Relaxed structures from a DFT study of an adlayer of atomic N on Sc/Si-terminated ScSi(010) (axes c < a < b)

They can include metastable forms and reference structures, such as a clean host or a free molecule. Learned potentials proposed many of the starting structures, and made any amorphous part.

A slab (N10Sc32Si32), relaxed in rev-vdW-DF2 with the first 32 atoms held:
74
Lattice="10.8048 0 0 -0.896 10.7675 0 0 0 22.5" pbc="T T F"
Sc 0.619 0.673 6
Sc 6.022 0.673 6
Sc 3.096 3.365 6
Sc 8.499 3.365 6
Sc 0.171 6.057 6
Sc 5.574 6.057 6
Sc 2.648 8.749 6
Sc 8.051 8.749 6
Si 3.321 0.673 6.562
Si 8.723 0.673 6.562
Si 0.395 3.365 6.562
Si 5.798 3.365 6.562
Si 2.873 6.057 6.562
Si 8.275 6.057 6.562
Si -0.053 8.749 6.562
Si 5.35 8.749 6.562
Si 4.559 2.019 8.182
Si 9.961 2.019 8.182
Si 1.634 4.711 8.182
Si 7.036 4.711 8.182
Si 4.111 7.403 8.182
Si 9.514 7.403 8.182
Si 1.186 10.095 8.182
Si 6.588 10.095 8.182
Sc 1.858 2.019 8.744
Sc 7.26 2.019 8.744
Sc 4.335 4.711 8.744
Sc 9.738 4.711 8.744
Sc 1.41 7.403 8.744
Sc 6.812 7.403 8.744
Sc 3.887 10.095 8.744
Sc 9.289 10.095 8.744
Sc 4.576 2.005 10.879
Sc 9.945 2.033 10.879
Sc 1.637 4.729 10.914
Sc 1.183 10.076 10.915
Sc 6.956 4.747 11.062
Sc 4.13 7.293 11.06
Sc 9.494 7.513 11.061
Sc 6.669 10.057 11.067
Si 1.859 2.019 11.242
Si 1.41 7.402 11.358
Si 4.314 4.644 11.495
Si 6.812 7.402 11.469
Si 9.311 10.162 11.495
Si 9.732 4.709 11.597
Si 3.893 10.095 11.594
Si 7.261 2.02 11.677
Si 0.718 0.869 12.839
Si 2.996 3.173 12.839
Si 0.247 6.192 13.097
Si 2.572 8.614 13.096
Si 6.156 0.464 13.264
Si 8.362 3.575 13.267
N 3.718 7.405 13.46
N 9.905 7.401 13.457
Sc 8.117 6.538 13.692
Sc 5.507 8.265 13.692
Sc 3.334 0.595 13.842
Sc 0.379 3.446 13.845
N 7.11 4.62 13.876
N 6.513 10.184 13.868
Sc 9.102 0.867 13.951
Sc 5.416 3.172 13.953
Sc 3.046 5.563 14.075
Sc -0.229 9.243 14.072
N 1.014 5.334 14.335
N 1.803 9.474 14.332
N 5.197 1.209 14.443
N 9.322 2.829 14.445
Si 5.945 5.654 14.77
Si 7.678 9.151 14.764
N 4.619 4.709 15.115
N 9.003 10.097 15.112

A slab (N10Sc32Si32), relaxed in rev-vdW-DF2 with the first 32 atoms held:
74
Lattice="10.8048 0 0 -0.896 10.7675 0 0 0 22.5" pbc="T T F"
Sc 0.619 0.673 6
Sc 6.022 0.673 6
Sc 3.096 3.365 6
Sc 8.499 3.365 6
Sc 0.171 6.057 6
Sc 5.574 6.057 6
Sc 2.648 8.749 6
Sc 8.051 8.749 6
Si 3.321 0.673 6.562
Si 8.723 0.673 6.562
Si 0.395 3.365 6.562
Si 5.798 3.365 6.562
Si 2.873 6.057 6.562
Si 8.275 6.057 6.562
Si -0.053 8.749 6.562
Si 5.35 8.749 6.562
Si 4.559 2.019 8.182
Si 9.961 2.019 8.182
Si 1.634 4.711 8.182
Si 7.036 4.711 8.182
Si 4.111 7.403 8.182
Si 9.514 7.403 8.182
Si 1.186 10.095 8.182
Si 6.588 10.095 8.182
Sc 1.858 2.019 8.744
Sc 7.26 2.019 8.744
Sc 4.335 4.711 8.744
Sc 9.738 4.711 8.744
Sc 1.41 7.403 8.744
Sc 6.812 7.403 8.744
Sc 3.887 10.095 8.744
Sc 9.289 10.095 8.744
Sc 4.532 1.99 10.919
Sc 9.971 2.064 10.919
Sc 1.635 4.704 10.95
Sc 7.009 4.698 10.964
Sc 4.07 7.3 11.011
Sc 1.179 10.118 10.954
Sc 9.42 7.537 11.127
Sc 6.686 10.02 11.102
Si 1.87 2.039 11.214
Si 1.348 7.394 11.37
Si 4.316 4.633 11.461
Si 6.767 7.36 11.502
Si 9.307 10.177 11.475
Si 7.237 1.965 11.602
Si 9.751 4.726 11.555
Si 3.877 10.1 11.603
Si 0.795 1.007 12.975
Si 2.889 3.109 13.064
Si 8.341 3.542 13.122
Si 0.155 6.203 13.119
Si 2.464 8.688 13.079
Si 6.124 0.476 13.256
Si 5.587 5.716 13.256
N 9.773 7.397 13.423
N 3.635 7.475 13.372
N 7.022 4.634 13.534
Sc 5.404 8.358 13.651
Sc 5.461 3.109 13.791
Sc 8.026 6.527 13.823
N 6.511 10.212 13.807
Sc 9.091 0.878 13.93
Sc 2.87 5.651 13.857
Sc -0.312 9.268 14.027
Sc 3.321 0.582 14.087
Sc 0.288 3.505 14.057
N 1.808 2.041 14.194
N 9.148 2.873 14.449
N 0.931 5.444 14.422
N 1.721 9.43 14.404
N 5.262 1.239 14.501
Si 7.572 9.182 14.821
N 8.938 10.082 15.124

A slab (N12Sc32Si32), relaxed in rev-vdW-DF2 with the first 32 atoms held:
76
Lattice="10.8048 0 0 -0.896 10.7675 0 0 0 22.5" pbc="T T F"
Sc 0.619 0.673 6
Sc 6.022 0.673 6
Sc 3.096 3.365 6
Sc 8.499 3.365 6
Sc 0.171 6.057 6
Sc 5.574 6.057 6
Sc 2.648 8.749 6
Sc 8.051 8.749 6
Si 3.321 0.673 6.562
Si 8.723 0.673 6.562
Si 0.395 3.365 6.562
Si 5.798 3.365 6.562
Si 2.873 6.057 6.562
Si 8.275 6.057 6.562
Si -0.053 8.749 6.562
Si 5.35 8.749 6.562
Si 4.559 2.019 8.182
Si 9.961 2.019 8.182
Si 1.634 4.711 8.182
Si 7.036 4.711 8.182
Si 4.111 7.403 8.182
Si 9.514 7.403 8.182
Si 1.186 10.095 8.182
Si 6.588 10.095 8.182
Sc 1.858 2.019 8.744
Sc 7.26 2.019 8.744
Sc 4.335 4.711 8.744
Sc 9.738 4.711 8.744
Sc 1.41 7.403 8.744
Sc 6.812 7.403 8.744
Sc 3.887 10.095 8.744
Sc 9.289 10.095 8.744
Sc 4.566 2.09 10.928
Sc 7.211 4.618 11.012
Sc 1.735 4.696 11.046
Sc 3.957 7.563 11.134
Sc 6.732 10.051 11.094
Sc 9.939 2.056 11.243
Sc 1.314 10.095 11.16
Si 9.858 4.794 11.259
Sc 9.394 7.456 11.26
Si 9.432 10.147 11.29
Si 4.031 10.25 11.286
Si 7.208 1.974 11.437
Si 6.657 7.331 11.434
Si 1.27 7.382 11.438
Si 4.48 4.8 11.541
Si 1.878 2.017 11.585
Si 3.332 3.368 13.05
Si 8.911 3.846 13.177
Si 0.336 5.727 13.232
Si 3.084 9.355 13.216
Si 5.997 5.856 13.265
Si 8.495 9.412 13.276
N 3.723 7.772 13.358
Si 6.354 0.411 13.519
N 9.65 2.302 13.469
N 7.376 4.677 13.589
N 8.957 7.787 13.6
N 1.51 10.024 13.627
N 6.906 10.086 13.623
Si 0.992 0.37 13.735
Sc 5.978 3.139 13.674
Sc 2.92 6.009 13.839
Sc 5.588 8.432 13.884
Sc 0.746 3.159 13.977
Sc 0.205 8.346 13.95
N 9.976 4.787 14.271
N 4.182 10.235 14.283
Sc 3.519 1.049 14.414
N 9.543 10.286 14.386
N 1.123 6.669 14.525
Sc 8.492 6.161 14.614
Sc 8.794 0.979 14.684
N 6.808 1.634 14.685
N 1.586 1.529 14.867

A slab (N12Sc32Si32), relaxed in rev-vdW-DF2 with the first 32 atoms held:
76
Lattice="10.8048 0 0 -0.896 10.7675 0 0 0 22.5" pbc="T T F"
Sc 0.619 0.673 6
Sc 6.022 0.673 6
Sc 3.096 3.365 6
Sc 8.499 3.365 6
Sc 0.171 6.057 6
Sc 5.574 6.057 6
Sc 2.648 8.749 6
Sc 8.051 8.749 6
Si 3.321 0.673 6.562
Si 8.723 0.673 6.562
Si 0.395 3.365 6.562
Si 5.798 3.365 6.562
Si 2.873 6.057 6.562
Si 8.275 6.057 6.562
Si -0.053 8.749 6.562
Si 5.35 8.749 6.562
Si 4.559 2.019 8.182
Si 9.961 2.019 8.182
Si 1.634 4.711 8.182
Si 7.036 4.711 8.182
Si 4.111 7.403 8.182
Si 9.514 7.403 8.182
Si 1.186 10.095 8.182
Si 6.588 10.095 8.182
Sc 1.858 2.019 8.744
Sc 7.26 2.019 8.744
Sc 4.335 4.711 8.744
Sc 9.738 4.711 8.744
Sc 1.41 7.403 8.744
Sc 6.812 7.403 8.744
Sc 3.887 10.095 8.744
Sc 9.289 10.095 8.744
Sc 1.881 4.737 10.811
Sc 4.537 2.208 10.905
Sc 9.926 1.961 11.132
Sc 1.239 10.222 11.105
Sc 7.212 4.497 11.176
Sc 3.828 7.672 11.151
Sc 6.647 9.905 11.171
Si 3.951 10.312 11.244
Sc 9.278 7.383 11.296
Si 1.169 7.58 11.281
Si 9.325 10.091 11.369
Si 7.159 1.796 11.522
Si 1.847 2.094 11.472
Si 9.902 4.627 11.487
Si 4.525 4.974 11.513
Si 6.43 7.11 11.525
Si 0.628 5.897 12.678
Si 3.18 3.459 12.896
Si 3.067 9.663 13.257
Si 0.669 0.356 13.42
Si 8.384 9.254 13.421
Si 8.375 2.998 13.489
N 7.431 4.539 13.459
N 9.049 7.637 13.503
N 1.386 10.172 13.535
Si 6.641 0.475 13.645
N 3.332 8.016 13.647
N 6.726 9.765 13.657
Sc 0.594 3.391 13.773
Si 6.593 6.041 13.793
Sc 5.639 3.569 13.933
Sc 3.075 5.999 13.925
Sc 0.225 8.299 13.919
Sc 5.339 8.238 14.032
N 5.008 -0.001 14.212
Sc 3.066 1.227 14.304
Sc 9.293 5.63 14.271
N 0.644 6.161 14.406
N 9.5 10.138 14.428
N 7.368 1.847 14.48
N 5.053 5.573 14.48
N 1.028 1.583 14.681
N 9.57 3.478 14.721
Sc 9.664 1.374 15.118

A slab (N12Sc32Si32), relaxed in rev-vdW-DF2 with the first 32 atoms held:
76
Lattice="10.8048 0 0 -0.896 10.7675 0 0 0 22.5" pbc="T T F"
Sc 0.619 0.673 6
Sc 6.022 0.673 6
Sc 3.096 3.365 6
Sc 8.499 3.365 6
Sc 0.171 6.057 6
Sc 5.574 6.057 6
Sc 2.648 8.749 6
Sc 8.051 8.749 6
Si 3.321 0.673 6.562
Si 8.723 0.673 6.562
Si 0.395 3.365 6.562
Si 5.798 3.365 6.562
Si 2.873 6.057 6.562
Si 8.275 6.057 6.562
Si -0.053 8.749 6.562
Si 5.35 8.749 6.562
Si 4.559 2.019 8.182
Si 9.961 2.019 8.182
Si 1.634 4.711 8.182
Si 7.036 4.711 8.182
Si 4.111 7.403 8.182
Si 9.514 7.403 8.182
Si 1.186 10.095 8.182
Si 6.588 10.095 8.182
Sc 1.858 2.019 8.744
Sc 7.26 2.019 8.744
Sc 4.335 4.711 8.744
Sc 9.738 4.711 8.744
Sc 1.41 7.403 8.744
Sc 6.812 7.403 8.744
Sc 3.887 10.095 8.744
Sc 9.289 10.095 8.744
Sc 4.543 2.041 10.987
Sc 7.176 4.58 10.991
Sc 1.7 4.674 10.968
Sc 9.42 7.409 11.081
Sc 3.95 7.513 11.126
Sc 6.614 10.009 11.14
Sc 1.173 10.057 11.149
Sc 9.939 2.003 11.18
Si 3.879 10.19 11.238
Si 9.86 4.762 11.338
Si 7.204 1.964 11.418
Si 1.271 7.314 11.428
Si 6.676 7.323 11.416
Si 9.295 10.088 11.421
Si 1.864 2.009 11.526
Si 4.416 4.76 11.57
Si 3.15 3.433 13.055
Si 5.907 0.461 13.236
Si 8.757 3.764 13.179
Si 5.943 5.862 13.161
Si 2.942 9.263 13.17
N 3.673 7.723 13.327
Si 8.312 8.814 13.287
N 9.594 2.248 13.353
Si -0.307 5.859 13.446
N 7.224 4.617 13.478
N 9.201 7.238 13.519
N 1.338 9.94 13.477
Si 0.695 0.196 13.604
Sc 5.827 3.078 13.707
Sc 2.701 6.027 13.745
Sc 8.521 0.658 13.921
Sc 0.557 3.109 14.011
Sc 5.482 8.546 14.002
Sc 0.154 8.335 14.098
Sc 3.26 0.979 14.164
N 9.383 9.914 14.329
N 3.929 10.214 14.275
N 9.668 4.658 14.424
N 6.722 1.48 14.475
N 0.915 6.502 14.514
N 1.309 1.377 14.694
N 6.107 6.693 14.68
Sc 8.064 6.051 14.85

A slab (N12Sc32Si32), relaxed in rev-vdW-DF2 with the first 32 atoms held:
76
Lattice="10.8048 0 0 -0.896 10.7675 0 0 0 22.5" pbc="T T F"
Sc 0.619 0.673 6
Sc 6.022 0.673 6
Sc 3.096 3.365 6
Sc 8.499 3.365 6
Sc 0.171 6.057 6
Sc 5.574 6.057 6
Sc 2.648 8.749 6
Sc 8.051 8.749 6
Si 3.321 0.673 6.562
Si 8.723 0.673 6.562
Si 0.395 3.365 6.562
Si 5.798 3.365 6.562
Si 2.873 6.057 6.562
Si 8.275 6.057 6.562
Si -0.053 8.749 6.562
Si 5.35 8.749 6.562
Si 4.559 2.019 8.182
Si 9.961 2.019 8.182
Si 1.634 4.711 8.182
Si 7.036 4.711 8.182
Si 4.111 7.403 8.182
Si 9.514 7.403 8.182
Si 1.186 10.095 8.182
Si 6.588 10.095 8.182
Sc 1.858 2.019 8.744
Sc 7.26 2.019 8.744
Sc 4.335 4.711 8.744
Sc 9.738 4.711 8.744
Sc 1.41 7.403 8.744
Sc 6.812 7.403 8.744
Sc 3.887 10.095 8.744
Sc 9.289 10.095 8.744
Sc 7.098 4.774 10.941
Sc 6.676 10.155 10.875
Sc 4.007 7.412 10.951
Sc 4.535 2.037 11.073
Sc 10.098 1.975 11.118
Sc 1.663 4.621 11.182
Sc 9.503 7.377 11.244
Sc 1.217 10.006 11.178
Si 6.677 7.521 11.329
Si 1.928 1.897 11.409
Si 7.278 2.092 11.399
Si 1.373 7.303 11.408
Si 3.983 10.081 11.385
Si 4.403 4.736 11.495
Si 9.727 4.714 11.468
Si 9.309 10.091 11.467
Si 6.179 0.607 12.856
Si 5.797 6.11 12.926
Si 8.553 3.25 13.034
Si 7.908 8.729 12.998
Si 2.518 8.434 13.288
N 9.869 2.18 13.373
N 1.836 4.514 13.413
N 9.114 7.55 13.438
Si 2.989 3.141 13.495
N 1.516 9.947 13.495
Si 1.187 0.547 13.557
Si 0.788 5.919 13.6
Sc 5.832 3.413 13.717
Sc 5.282 8.794 13.812
Sc 9.001 0.432 13.989
Sc 3.913 0.546 14.158
Sc 8.556 5.679 14.214
Sc -0.132 8.671 14.187
N 2.047 1.861 14.384
N 7.725 3.77 14.43
N 1.657 7.249 14.374
N 5.914 0.042 14.507
Sc 0.363 3.319 14.485
Sc 3.518 5.787 14.452
N 5.316 6.799 14.454
N 9.905 10.562 14.59
N 4.095 3.82 14.662
N -0.362 5.242 14.694

A slab (N14Sc32Si32), relaxed in rev-vdW-DF2 with the first 32 atoms held:
78
Lattice="10.8048 0 0 -0.896 10.7675 0 0 0 22.5" pbc="T T F"
Sc 0.619 0.673 6
Sc 6.022 0.673 6
Sc 3.096 3.365 6
Sc 8.499 3.365 6
Sc 0.171 6.057 6
Sc 5.574 6.057 6
Sc 2.648 8.749 6
Sc 8.051 8.749 6
Si 3.321 0.673 6.562
Si 8.723 0.673 6.562
Si 0.395 3.365 6.562
Si 5.798 3.365 6.562
Si 2.873 6.057 6.562
Si 8.275 6.057 6.562
Si -0.053 8.749 6.562
Si 5.35 8.749 6.562
Si 4.559 2.019 8.182
Si 9.961 2.019 8.182
Si 1.634 4.711 8.182
Si 7.036 4.711 8.182
Si 4.111 7.403 8.182
Si 9.514 7.403 8.182
Si 1.186 10.095 8.182
Si 6.588 10.095 8.182
Sc 1.858 2.019 8.744
Sc 7.26 2.019 8.744
Sc 4.335 4.711 8.744
Sc 9.738 4.711 8.744
Sc 1.41 7.403 8.744
Sc 6.812 7.403 8.744
Sc 3.887 10.095 8.744
Sc 9.289 10.095 8.744
Sc 1.696 4.476 10.948
Sc 4.379 1.98 11.119
Sc 9.778 2.077 11.121
Sc 9.271 7.495 11.103
Si 1.166 7.11 11.237
Sc 3.887 7.325 11.155
Sc 1.255 9.848 11.197
Si 7.098 1.912 11.257
Sc 7.05 4.633 11.284
Si 6.59 7.306 11.273
Sc 6.652 10 11.29
Si 1.707 1.834 11.366
Si 3.964 10.063 11.448
Si 9.399 10.186 11.511
Si 4.321 4.674 11.567
Si 9.906 4.88 11.558
Si 7.944 2.802 13.236
Si 2.577 3.088 13.225
Si 2.01 7.951 13.212
Si 5.758 0.934 13.319
Si 7.449 8.058 13.291
N 7.246 4.38 13.437
N 1.466 9.562 13.404
N 9.505 2.05 13.549
N 6.907 9.681 13.508
Si 0.116 0.941 13.635
N 3.624 7.354 13.576
Si -0.479 6.222 13.717
Si 5.072 6.28 13.668
N 8.994 7.386 13.744
Sc 0.023 3.594 13.908
Sc 3.168 0.545 13.957
Sc 5.287 3.483 13.965
Sc -0.431 8.992 14.043
Sc 4.91 9.045 13.95
N 1.446 1.929 14.228
N 6.915 1.879 14.311
N 0.96 7.027 14.278
Sc 2.633 5.532 14.388
N 6.356 7.204 14.364
N 4.124 10.742 14.608
Sc 8.444 0.399 14.686
Sc 7.88 5.69 14.818
N 4.572 5.139 14.87
N 9.84 5.057 14.9
N 9.515 10.606 14.853

A slab (N14Sc32Si32), relaxed in rev-vdW-DF2 with the first 32 atoms held:
78
Lattice="10.8048 0 0 -0.896 10.7675 0 0 0 22.5" pbc="T T F"
Sc 0.619 0.673 6
Sc 6.022 0.673 6
Sc 3.096 3.365 6
Sc 8.499 3.365 6
Sc 0.171 6.057 6
Sc 5.574 6.057 6
Sc 2.648 8.749 6
Sc 8.051 8.749 6
Si 3.321 0.673 6.562
Si 8.723 0.673 6.562
Si 0.395 3.365 6.562
Si 5.798 3.365 6.562
Si 2.873 6.057 6.562
Si 8.275 6.057 6.562
Si -0.053 8.749 6.562
Si 5.35 8.749 6.562
Si 4.559 2.019 8.182
Si 9.961 2.019 8.182
Si 1.634 4.711 8.182
Si 7.036 4.711 8.182
Si 4.111 7.403 8.182
Si 9.514 7.403 8.182
Si 1.186 10.095 8.182
Si 6.588 10.095 8.182
Sc 1.858 2.019 8.744
Sc 7.26 2.019 8.744
Sc 4.335 4.711 8.744
Sc 9.738 4.711 8.744
Sc 1.41 7.403 8.744
Sc 6.812 7.403 8.744
Sc 3.887 10.095 8.744
Sc 9.289 10.095 8.744
Sc 3.9 7.397 11.071
Sc 9.293 7.418 11.113
Sc 6.563 9.977 11.109
Sc 4.455 2.021 11.152
Sc 9.887 2.006 11.17
Sc 1.777 4.569 11.164
Sc 7.185 4.599 11.249
Si 1.185 7.215 11.235
Sc 1.145 9.943 11.211
Si 7.187 1.91 11.254
Si 6.594 7.307 11.294
Si 1.775 1.869 11.351
Si 3.869 10.071 11.428
Si 4.513 4.747 11.512
Si 9.939 4.824 11.529
Si 9.229 10.078 11.542
Si 6.04 0.773 13.246
Si 8.132 2.82 13.225
Si 2.767 2.98 13.232
Si 2.033 7.967 13.226
Si 7.512 8.195 13.27
N 9.717 2.074 13.444
N 7.36 4.36 13.426
N 1.973 4.53 13.393
N 1.49 9.596 13.395
Si 5.041 6.204 13.639
Si 0.361 1.016 13.68
Si -0.414 6.254 13.738
N 3.614 7.323 13.663
N 9.023 7.354 13.651
Sc 4.985 8.951 13.834
Sc 3.383 0.474 13.956
Sc 5.513 3.405 13.97
Sc 0.173 3.658 14.011
Sc -0.421 9 13.995
Sc 8.597 0.223 14.106
N 7.123 1.819 14.259
N 1.673 1.963 14.326
N 0.957 7.137 14.343
N 6.355 7.196 14.278
N 4.312 10.664 14.578
N 4.616 5.034 14.845
Sc 2.641 5.738 14.827
Sc 7.922 5.75 14.751
N 9.605 10.651 14.782
N 9.896 5.101 14.922

A slab (N14Sc32Si32), relaxed in rev-vdW-DF2 with the first 32 atoms held:
78
Lattice="10.8048 0 0 -0.896 10.7675 0 0 0 22.5" pbc="T T F"
Sc 0.619 0.673 6
Sc 6.022 0.673 6
Sc 3.096 3.365 6
Sc 8.499 3.365 6
Sc 0.171 6.057 6
Sc 5.574 6.057 6
Sc 2.648 8.749 6
Sc 8.051 8.749 6
Si 3.321 0.673 6.562
Si 8.723 0.673 6.562
Si 0.395 3.365 6.562
Si 5.798 3.365 6.562
Si 2.873 6.057 6.562
Si 8.275 6.057 6.562
Si -0.053 8.749 6.562
Si 5.35 8.749 6.562
Si 4.559 2.019 8.182
Si 9.961 2.019 8.182
Si 1.634 4.711 8.182
Si 7.036 4.711 8.182
Si 4.111 7.403 8.182
Si 9.514 7.403 8.182
Si 1.186 10.095 8.182
Si 6.588 10.095 8.182
Sc 1.858 2.019 8.744
Sc 7.26 2.019 8.744
Sc 4.335 4.711 8.744
Sc 9.738 4.711 8.744
Sc 1.41 7.403 8.744
Sc 6.812 7.403 8.744
Sc 3.887 10.095 8.744
Sc 9.289 10.095 8.744
Sc 7.284 4.48 10.843
Sc 9.972 1.967 10.996
Sc 9.252 7.404 11.087
Sc 3.808 7.538 11.069
Sc 1.113 10.045 11.058
Sc 1.822 4.682 11.235
Si 6.495 7.044 11.239
Sc 6.536 9.899 11.185
Si 1.862 1.975 11.334
Sc 4.534 2.079 11.259
Si 1.125 7.345 11.307
Si 9.225 10.083 11.382
Si 7.21 1.852 11.527
Si 9.868 4.769 11.52
Si 3.816 10.168 11.521
Si 4.799 5.066 11.622
Si 8.471 3.301 12.938
Si 7.361 7.925 13.204
Si 2.106 8.407 13.172
N 9.8 2.2 13.334
Si 2.725 2.969 13.318
N 2.072 4.562 13.398
N 6.827 9.551 13.358
Si 0.379 1.095 13.62
N 4.317 2.248 13.595
Si -0.255 6.513 13.593
N 9.005 7.43 13.592
N 3.59 7.508 13.65
Si 4.901 6.361 13.809
Sc -0.538 9.159 13.785
Sc 3.157 0.384 13.899
Sc 8.556 0.519 13.899
Sc 0.216 3.796 13.999
Sc 4.883 9.164 13.969
Sc 5.62 3.853 14.069
N 7.672 4.088 14.222
N 0.968 7.582 14.286
N 1.657 2.022 14.362
N 6.379 7.07 14.359
Si 5.64 1.245 14.463
N 9.506 10.746 14.679
Sc 2.434 5.98 14.809
N 10.301 5.421 14.931
Sc 8.247 5.828 14.95
N 4.364 5.215 14.963
N 3.918 10.64 14.998

A slab (N14Sc32Si32), relaxed in rev-vdW-DF2 with the first 32 atoms held:
78
Lattice="10.8048 0 0 -0.896 10.7675 0 0 0 22.5" pbc="T T F"
Sc 0.619 0.673 6
Sc 6.022 0.673 6
Sc 3.096 3.365 6
Sc 8.499 3.365 6
Sc 0.171 6.057 6
Sc 5.574 6.057 6
Sc 2.648 8.749 6
Sc 8.051 8.749 6
Si 3.321 0.673 6.562
Si 8.723 0.673 6.562
Si 0.395 3.365 6.562
Si 5.798 3.365 6.562
Si 2.873 6.057 6.562
Si 8.275 6.057 6.562
Si -0.053 8.749 6.562
Si 5.35 8.749 6.562
Si 4.559 2.019 8.182
Si 9.961 2.019 8.182
Si 1.634 4.711 8.182
Si 7.036 4.711 8.182
Si 4.111 7.403 8.182
Si 9.514 7.403 8.182
Si 1.186 10.095 8.182
Si 6.588 10.095 8.182
Sc 1.858 2.019 8.744
Sc 7.26 2.019 8.744
Sc 4.335 4.711 8.744
Sc 9.738 4.711 8.744
Sc 1.41 7.403 8.744
Sc 6.812 7.403 8.744
Sc 3.887 10.095 8.744
Sc 9.289 10.095 8.744
Sc 1.323 9.757 10.863
Sc 4.044 7.317 11.018
Sc 4.425 1.957 11.063
Sc 9.746 2.209 11.053
Sc 1.792 4.374 11.113
Sc 9.327 7.635 11.072
Sc 6.6 10.136 11.125
Si 1.594 1.56 11.203
Sc 7.144 4.707 11.232
Si 7.099 2.019 11.27
Si 6.685 7.401 11.332
Si 4.453 4.682 11.401
Si 3.887 10.104 11.546
Si 9.92 4.938 11.617
Si 1.18 7.102 11.604
Si 9.627 10.399 11.641
Si 2.51 8.609 12.992
Si 7.702 8.6 13.117
Si 2.511 2.312 13.16
N 2.102 3.958 13.238
Si 7.989 2.755 13.295
N 3.863 7.526 13.324
N 6.871 10.127 13.3
N 7.477 4.394 13.438
Si 5.347 6.526 13.532
N 4.121 1.961 13.633
Si 0.13 6.157 13.645
Si 5.556 0.982 13.71
Si 10.738 0.778 13.837
N 9.498 2.067 13.848
Sc 0.227 3.548 13.9
Sc 5.474 3.719 13.877
Sc 2.833 5.714 13.859
Sc 5.119 9.133 13.914
Sc 8.209 6.201 14.079
Sc -0.477 8.83 14.198
N 1.424 1.564 14.317
N 6.832 1.968 14.349
N 6.588 7.55 14.257
N 1.601 9.254 14.277
N 4.708 5.369 14.637
N 9.95 6.925 14.832
Sc 3.171 0.218 14.942
Sc 8.271 0.434 14.93
N 9.285 10.428 15.011
N 4.31 10.62 14.988

A slab (N16Sc32Si32), relaxed in rev-vdW-DF2 with the first 32 atoms held:
80
Lattice="10.8048 0 0 -0.896 10.7675 0 0 0 22.5" pbc="T T F"
Sc 0.619 0.673 6
Sc 6.022 0.673 6
Sc 3.096 3.365 6
Sc 8.499 3.365 6
Sc 0.171 6.057 6
Sc 5.574 6.057 6
Sc 2.648 8.749 6
Sc 8.051 8.749 6
Si 3.321 0.673 6.562
Si 8.723 0.673 6.562
Si 0.395 3.365 6.562
Si 5.798 3.365 6.562
Si 2.873 6.057 6.562
Si 8.275 6.057 6.562
Si -0.053 8.749 6.562
Si 5.35 8.749 6.562
Si 4.559 2.019 8.182
Si 9.961 2.019 8.182
Si 1.634 4.711 8.182
Si 7.036 4.711 8.182
Si 4.111 7.403 8.182
Si 9.514 7.403 8.182
Si 1.186 10.095 8.182
Si 6.588 10.095 8.182
Sc 1.858 2.019 8.744
Sc 7.26 2.019 8.744
Sc 4.335 4.711 8.744
Sc 9.738 4.711 8.744
Sc 1.41 7.403 8.744
Sc 6.812 7.403 8.744
Sc 3.887 10.095 8.744
Sc 9.289 10.095 8.744
Sc 4.22 1.972 11.058
Sc 9.623 1.973 11.057
Sc 3.77 7.356 11.057
Sc 9.172 7.357 11.057
Si 1.513 1.597 11.213
Si 6.916 1.599 11.213
Si 1.062 6.98 11.214
Si 6.465 6.981 11.214
Sc 1.783 4.319 11.312
Sc 7.185 4.32 11.313
Sc 1.333 9.703 11.312
Sc 6.735 9.704 11.312
Si 4.518 4.734 11.561
Si 9.92 4.735 11.561
Si 4.067 10.116 11.562
Si 9.47 10.117 11.562
Si 2.274 2.343 13.26
Si 7.677 2.344 13.261
Si 1.825 7.727 13.26
Si 7.228 7.727 13.26
N 1.793 3.994 13.503
N 7.195 3.994 13.503
N 1.344 9.378 13.502
N 6.747 9.378 13.502
N 3.828 1.717 13.734
N 9.23 1.717 13.735
N 3.379 7.101 13.734
N 8.781 7.101 13.735
Si 5.192 0.602 13.755
Si 10.594 0.602 13.756
Si 4.744 5.986 13.756
Si 10.146 5.986 13.756
Sc -0.226 3.355 13.946
Sc 5.177 3.354 13.946
Sc -0.674 8.738 13.947
Sc 4.728 8.738 13.947
N 1.165 1.494 14.319
N 6.568 1.495 14.318
N 0.717 6.879 14.319
N 6.119 6.879 14.319
Sc 2.771 0.022 14.81
Sc 8.174 0.022 14.81
Sc 2.324 5.406 14.81
Sc 7.726 5.406 14.811
N 4.303 4.847 14.982
N 9.705 4.847 14.982
N 3.855 10.231 14.982
N 9.257 10.231 14.982
